Relaxed point defects in PbSrS2 (P4/mmm)

Each is one defect in a periodic cell, named by the atoms that it adds and removes. Nearby atoms may have rearranged, and its site needn't be the most stable one. Unless it was free, the lattice is the bulk crystal's, which may come from another functional.

One Pb vacancy (Pb15S32Sr16), relaxed in r2SCAN+rVV10:
63
Lattice="-8.4554 -8.4554 0 8.4554 -8.4554 0 0 25.3663 11.9473" pbc="T T T"
Pb 0 -12.793 0
S -2.111 -10.566 0
S 2.111 -10.566 0
Pb -4.338 -8.455 0
Pb 0 -8.455 0
Pb 4.338 -8.455 0
S -6.271 -6.271 0
S -2.111 -6.345 0
S 2.111 -6.345 0
S 6.271 -6.271 0
Pb -4.228 -4.228 0
Pb 4.228 -4.228 0
Pb 0 -4.117 0
S -2.184 -2.184 0
S 2.184 -2.184 0
S 0 -8.455 2.9
Sr -2.114 -6.341 2.974
Sr 2.114 -6.341 2.974
S -4.228 -4.228 2.988
S 0 -4.23 2.994
S 4.228 -4.228 2.988
Sr -6.341 -2.114 2.974
Sr -2.093 -2.093 2.96
Sr 2.093 -2.093 2.96
Sr 6.341 -2.114 2.974
S -4.23 0 2.994
S 4.23 0 2.994
Sr -2.093 2.093 2.96
Sr 2.093 2.093 2.96
S 0 4.23 2.994
S 0 0 3.189
Pb 0 0 5.931
S -6.336 2.119 5.972
S -2.119 2.119 5.975
S 2.119 2.119 5.975
S 6.336 2.119 5.972
Pb -4.228 4.228 5.974
Pb 0 4.228 5.974
Pb 4.228 4.228 5.974
S -6.336 6.336 5.975
S -2.119 6.336 5.972
S 2.119 6.336 5.972
S 6.336 6.336 5.975
Pb -4.228 8.455 5.974
Pb 0 8.455 6.017
Pb 4.228 8.455 5.974
Pb 0 12.683 5.974
S 0 8.455 8.758
S 0 4.226 8.953
Sr -2.093 6.363 8.988
Sr 2.093 6.363 8.988
S -4.23 8.455 8.953
S 4.23 8.455 8.953
Sr -2.093 10.548 8.988
Sr 2.093 10.548 8.988
Sr -6.341 10.57 8.973
Sr 6.341 10.57 8.973
S -4.228 12.683 8.959
S 0 12.685 8.953
S 4.228 12.683 8.959
Sr -2.114 14.797 8.973
Sr 2.114 14.797 8.973
S 0 16.911 9.047
